Relaxed structures from a DFT study of CN adsorbed on Pt(111)

They can include metastable forms and reference structures, such as a clean host or a free molecule. Learned potentials proposed many of the starting structures, and made any amorphous part.

A slab (CNPt76), relaxed in rev-vdW-DF2 with the first 38 atoms held:
78
Lattice="12.1874 0 0 -6.0937 10.5546 0 0 0 22.5" pbc="T T F"
Pt 0 0 6
Pt 4.811 0.555 6
Pt 9.622 1.111 6
Pt 2.245 1.667 6
Pt 7.056 2.222 6
Pt -0.321 2.777 6
Pt 4.49 3.333 6
Pt 9.301 3.889 6
Pt 1.924 4.444 6
Pt 6.735 5 6
Pt -0.641 5.555 6
Pt 4.169 6.111 6
Pt -3.207 6.666 6
Pt 1.604 7.222 6
Pt 6.414 7.777 6
Pt -0.962 8.333 6
Pt 3.849 8.888 6
Pt -3.528 9.444 6
Pt 1.283 9.999 6
Pt 3.207 0.37 8.283
Pt 8.018 0.926 8.283
Pt 0.641 1.481 8.283
Pt 5.452 2.037 8.283
Pt 10.263 2.592 8.283
Pt 2.886 3.148 8.283
Pt 7.697 3.703 8.283
Pt 0.321 4.259 8.283
Pt 5.132 4.814 8.283
Pt -2.245 5.37 8.283
Pt 2.566 5.925 8.283
Pt 7.377 6.481 8.283
Pt 0 7.036 8.283
Pt 4.811 7.592 8.283
Pt -2.566 8.147 8.283
Pt 2.245 8.703 8.283
Pt -5.132 9.258 8.283
Pt -0.321 9.814 8.283
Pt 4.49 10.369 8.283
Pt 1.603 0.172 10.533
Pt 11.227 1.283 10.54
Pt 3.857 1.841 10.534
Pt 8.656 2.399 10.535
Pt 1.283 2.95 10.531
Pt 6.093 3.51 10.537
Pt -1.282 4.06 10.534
Pt 3.524 4.622 10.537
Pt 8.335 5.18 10.535
Pt 5.77 6.294 10.534
Pt -1.599 6.839 10.537
Pt -4.171 7.958 10.535
Pt -1.918 9.621 10.534
Pt 6.428 0.718 10.563
Pt 0.971 5.747 10.586
Pt 3.203 7.413 10.577
Pt 0.655 8.515 10.577
Pt 5.434 9.065 10.562
Pt 2.886 10.175 10.56
Pt 0.046 0.012 12.844
Pt 4.805 0.553 12.835
Pt 9.649 1.173 12.826
Pt 2.265 1.64 12.834
Pt 7.051 2.265 12.842
Pt -0.31 2.762 12.836
Pt 4.5 3.314 12.839
Pt 9.279 3.895 12.833
Pt 1.94 4.343 12.842
Pt 6.732 5.008 12.838
Pt -0.708 5.497 12.842
Pt 4.19 6.077 12.811
Pt -3.224 6.66 12.832
Pt 6.432 7.772 12.835
Pt -0.993 8.318 12.811
Pt -3.521 9.438 12.834
Pt 1.525 7.015 12.882
Pt 3.941 8.943 12.901
Pt 1.264 10.099 12.902
C 2.263 8.747 14.087
N 1.917 7.922 14.923

A slab (CNPt76), relaxed in rev-vdW-DF2 with the first 38 atoms held:
78
Lattice="12.1874 0 0 -6.0937 10.5546 0 0 0 22.5" pbc="T T F"
Pt 0 0 6
Pt 4.811 0.555 6
Pt 9.622 1.111 6
Pt 2.245 1.667 6
Pt 7.056 2.222 6
Pt -0.321 2.777 6
Pt 4.49 3.333 6
Pt 9.301 3.889 6
Pt 1.924 4.444 6
Pt 6.735 5 6
Pt -0.641 5.555 6
Pt 4.169 6.111 6
Pt -3.207 6.666 6
Pt 1.604 7.222 6
Pt 6.414 7.777 6
Pt -0.962 8.333 6
Pt 3.849 8.888 6
Pt -3.528 9.444 6
Pt 1.283 9.999 6
Pt 3.207 0.37 8.283
Pt 8.018 0.926 8.283
Pt 0.641 1.481 8.283
Pt 5.452 2.037 8.283
Pt 10.263 2.592 8.283
Pt 2.886 3.148 8.283
Pt 7.697 3.703 8.283
Pt 0.321 4.259 8.283
Pt 5.132 4.814 8.283
Pt -2.245 5.37 8.283
Pt 2.566 5.925 8.283
Pt 7.377 6.481 8.283
Pt 0 7.036 8.283
Pt 4.811 7.592 8.283
Pt -2.566 8.147 8.283
Pt 2.245 8.703 8.283
Pt -5.132 9.258 8.283
Pt -0.321 9.814 8.283
Pt 4.49 10.369 8.283
Pt 6.419 0.749 10.537
Pt 3.843 1.851 10.533
Pt 1.28 2.962 10.535
Pt 6.091 3.525 10.531
Pt -1.29 4.075 10.537
Pt 3.524 4.636 10.534
Pt 8.333 5.191 10.534
Pt 0.965 5.745 10.537
Pt 5.769 6.3 10.538
Pt -1.603 6.857 10.536
Pt -4.167 7.969 10.535
Pt 0.648 8.522 10.535
Pt -1.924 9.635 10.535
Pt 1.586 0.184 10.562
Pt 11.224 1.286 10.577
Pt 8.67 2.397 10.586
Pt 3.217 7.428 10.564
Pt 5.454 9.079 10.561
Pt 2.902 10.186 10.576
Pt 4.799 0.579 12.837
Pt 2.253 1.69 12.834
Pt 6.975 2.279 12.844
Pt -0.313 2.832 12.808
Pt 4.47 3.345 12.833
Pt 9.289 3.999 12.845
Pt 1.924 4.461 12.832
Pt 6.728 5.018 12.842
Pt -0.635 5.594 12.834
Pt 4.171 6.08 12.841
Pt -3.191 6.703 12.838
Pt 1.597 7.229 12.833
Pt 6.46 7.741 12.826
Pt -0.951 8.352 12.834
Pt -3.482 9.447 12.842
Pt 1.254 10.017 12.81
Pt 9.495 1.304 12.883
Pt 3.858 8.796 12.901
Pt -5.993 10.541 12.904
C 4.513 10.338 14.089
N 10.086 0.509 14.927

A slab (CNPt76), relaxed in rev-vdW-DF2 with the first 38 atoms held:
78
Lattice="12.1874 0 0 -6.0937 10.5546 0 0 0 22.5" pbc="T T F"
Pt 0 0 6
Pt 4.811 0.555 6
Pt 9.622 1.111 6
Pt 2.245 1.667 6
Pt 7.056 2.222 6
Pt -0.321 2.777 6
Pt 4.49 3.333 6
Pt 9.301 3.889 6
Pt 1.924 4.444 6
Pt 6.735 5 6
Pt -0.641 5.555 6
Pt 4.169 6.111 6
Pt -3.207 6.666 6
Pt 1.604 7.222 6
Pt 6.414 7.777 6
Pt -0.962 8.333 6
Pt 3.849 8.888 6
Pt -3.528 9.444 6
Pt 1.283 9.999 6
Pt 3.207 0.37 8.283
Pt 8.018 0.926 8.283
Pt 0.641 1.481 8.283
Pt 5.452 2.037 8.283
Pt 10.263 2.592 8.283
Pt 2.886 3.148 8.283
Pt 7.697 3.703 8.283
Pt 0.321 4.259 8.283
Pt 5.132 4.814 8.283
Pt -2.245 5.37 8.283
Pt 2.566 5.925 8.283
Pt 7.377 6.481 8.283
Pt 0 7.036 8.283
Pt 4.811 7.592 8.283
Pt -2.566 8.147 8.283
Pt 2.245 8.703 8.283
Pt -5.132 9.258 8.283
Pt -0.321 9.814 8.283
Pt 4.49 10.369 8.283
Pt 1.604 0.172 10.54
Pt 6.422 0.731 10.534
Pt 11.22 1.288 10.535
Pt 3.847 1.839 10.531
Pt 8.658 2.399 10.537
Pt 1.282 2.949 10.534
Pt 6.089 3.512 10.537
Pt -1.288 4.069 10.535
Pt 8.334 5.184 10.534
Pt 0.966 5.729 10.537
Pt -1.606 6.847 10.535
Pt 0.646 8.51 10.535
Pt -1.926 9.616 10.533
Pt 3.535 4.636 10.586
Pt 5.767 6.302 10.577
Pt 3.219 7.404 10.577
Pt -4.189 7.954 10.562
Pt 5.45 9.065 10.56
Pt 2.899 10.162 10.563
Pt 0.024 0.062 12.826
Pt 4.827 0.53 12.834
Pt 9.613 1.156 12.843
Pt 2.252 1.652 12.836
Pt 7.063 2.204 12.839
Pt -0.346 2.785 12.833
Pt 4.502 3.234 12.841
Pt 9.294 3.898 12.838
Pt 1.855 4.388 12.843
Pt 6.753 4.967 12.811
Pt -0.661 5.55 12.832
Pt -3.193 6.662 12.835
Pt 1.57 7.208 12.811
Pt -0.959 8.329 12.834
Pt -3.486 9.457 12.844
Pt 1.273 9.999 12.835
Pt 4.088 5.906 12.883
Pt 6.502 7.831 12.901
Pt 3.826 8.989 12.902
C 4.823 7.637 14.087
N 4.481 6.816 14.928

A slab (CNPt76), relaxed in rev-vdW-DF2 with the first 38 atoms held:
78
Lattice="12.1874 0 0 -6.0937 10.5546 0 0 0 22.5" pbc="T T F"
Pt 0 0 6
Pt 4.811 0.555 6
Pt 9.622 1.111 6
Pt 2.245 1.667 6
Pt 7.056 2.222 6
Pt -0.321 2.777 6
Pt 4.49 3.333 6
Pt 9.301 3.889 6
Pt 1.924 4.444 6
Pt 6.735 5 6
Pt -0.641 5.555 6
Pt 4.169 6.111 6
Pt -3.207 6.666 6
Pt 1.604 7.222 6
Pt 6.414 7.777 6
Pt -0.962 8.333 6
Pt 3.849 8.888 6
Pt -3.528 9.444 6
Pt 1.283 9.999 6
Pt 3.207 0.37 8.283
Pt 8.018 0.926 8.283
Pt 0.641 1.481 8.283
Pt 5.452 2.037 8.283
Pt 10.263 2.592 8.283
Pt 2.886 3.148 8.283
Pt 7.697 3.703 8.283
Pt 0.321 4.259 8.283
Pt 5.132 4.814 8.283
Pt -2.245 5.37 8.283
Pt 2.566 5.925 8.283
Pt 7.377 6.481 8.283
Pt 0 7.036 8.283
Pt 4.811 7.592 8.283
Pt -2.566 8.147 8.283
Pt 2.245 8.703 8.283
Pt -5.132 9.258 8.283
Pt -0.321 9.814 8.283
Pt 4.49 10.369 8.283
Pt 1.606 0.183 10.538
Pt 6.416 0.739 10.537
Pt 3.853 1.852 10.537
Pt 8.663 2.404 10.538
Pt 6.095 3.519 10.538
Pt 8.342 5.185 10.538
Pt 5.773 6.293 10.536
Pt 3.211 7.404 10.538
Pt -4.163 7.96 10.537
Pt 0.641 8.516 10.537
Pt 5.455 9.075 10.537
Pt -1.923 9.624 10.539
Pt 2.892 10.184 10.539
Pt 11.236 1.311 10.561
Pt 1.284 2.965 10.563
Pt -1.275 4.072 10.562
Pt 3.515 4.626 10.558
Pt 0.963 5.734 10.562
Pt -1.591 6.835 10.559
Pt 4.826 0.565 12.837
Pt 9.613 1.108 12.837
Pt 2.281 1.638 12.822
Pt 7.059 2.226 12.835
Pt 4.521 3.333 12.838
Pt 9.265 3.893 12.823
Pt 6.737 5.014 12.836
Pt 4.198 6.133 12.837
Pt -3.223 6.686 12.839
Pt 1.627 7.272 12.821
Pt 6.424 7.785 12.834
Pt -0.959 8.365 12.838
Pt 3.863 8.9 12.835
Pt -3.519 9.445 12.838
Pt 1.286 10.018 12.835
Pt -6.082 10.539 12.836
Pt -0.339 2.719 12.888
Pt 2.008 4.464 12.884
Pt -0.68 5.627 12.886
C 0.315 4.249 14.21
N 0.343 4.298 15.409

A slab (CNPt76), relaxed in rev-vdW-DF2 with the first 38 atoms held:
78
Lattice="12.1874 0 0 -6.0937 10.5546 0 0 0 22.5" pbc="T T F"
Pt 0 0 6
Pt 4.811 0.555 6
Pt 9.622 1.111 6
Pt 2.245 1.667 6
Pt 7.056 2.222 6
Pt -0.321 2.777 6
Pt 4.49 3.333 6
Pt 9.301 3.889 6
Pt 1.924 4.444 6
Pt 6.735 5 6
Pt -0.641 5.555 6
Pt 4.169 6.111 6
Pt -3.207 6.666 6
Pt 1.604 7.222 6
Pt 6.414 7.777 6
Pt -0.962 8.333 6
Pt 3.849 8.888 6
Pt -3.528 9.444 6
Pt 1.283 9.999 6
Pt 3.207 0.37 8.283
Pt 8.018 0.926 8.283
Pt 0.641 1.481 8.283
Pt 5.452 2.037 8.283
Pt 10.263 2.592 8.283
Pt 2.886 3.148 8.283
Pt 7.697 3.703 8.283
Pt 0.321 4.259 8.283
Pt 5.132 4.814 8.283
Pt -2.245 5.37 8.283
Pt 2.566 5.925 8.283
Pt 7.377 6.481 8.283
Pt 0 7.036 8.283
Pt 4.811 7.592 8.283
Pt -2.566 8.147 8.283
Pt 2.245 8.703 8.283
Pt -5.132 9.258 8.283
Pt -0.321 9.814 8.283
Pt 4.49 10.369 8.283
Pt 1.602 0.185 10.537
Pt 6.42 0.738 10.542
Pt 3.852 1.849 10.54
Pt 1.283 2.958 10.538
Pt 6.101 3.513 10.538
Pt -1.28 4.071 10.542
Pt 3.531 4.627 10.538
Pt 8.342 5.178 10.537
Pt 0.965 5.738 10.541
Pt 5.775 6.293 10.541
Pt -1.6 6.849 10.54
Pt 3.21 7.409 10.538
Pt -4.168 7.959 10.54
Pt 0.649 8.517 10.538
Pt 5.455 9.072 10.541
Pt -1.922 9.627 10.54
Pt 11.213 1.293 10.571
Pt 8.673 2.392 10.572
Pt 2.898 10.198 10.57
Pt 4.817 0.562 12.834
Pt 2.259 1.673 12.834
Pt 7.043 2.24 12.829
Pt -0.293 2.796 12.827
Pt 4.494 3.343 12.833
Pt 9.303 3.92 12.829
Pt 1.938 4.451 12.834
Pt 6.741 5.009 12.834
Pt -0.632 5.564 12.835
Pt 4.177 6.11 12.834
Pt -3.199 6.678 12.833
Pt 1.609 7.223 12.835
Pt 6.423 7.781 12.834
Pt -0.959 8.339 12.832
Pt 3.857 8.869 12.828
Pt -3.515 9.447 12.833
Pt 1.276 9.989 12.828
Pt -6.063 10.552 12.828
Pt 9.628 1.116 12.966
C 9.639 1.135 14.89
N 9.644 1.15 16.062
